Relaxed crystal structures

ScVRu2 (Fm-3m), relaxed in r2SCAN:
{"group": "Fm-3m", "cell": {"a": 6.158}, "sites": [["Sc", "4a", 0, 0, 0], ["V", "4b", 0.5, 0.5, 0.5], ["Ru", "8c", 0.25, 0.25, 0.25]]}

Fe2VSi (Fm-3m), no spin, relaxed in r2SCAN:
{"group": "Fm-3m", "cell": {"a": 5.565}, "sites": [["Si", "4a", 0, 0, 0], ["V", "4b", 0.5, 0.5, 0.5], ["Fe", "8c", 0.25, 0.25, 0.25]]}

VMn2As (Fm-3m), relaxed in r2SCAN:
{"group": "Fm-3m", "cell": {"a": 6.112}, "sites": [["As", "4a", 0, 0, 0], ["V", "4b", 0.5, 0.5, 0.5], ["Mn", "8c", 0.25, 0.25, 0.25]]}
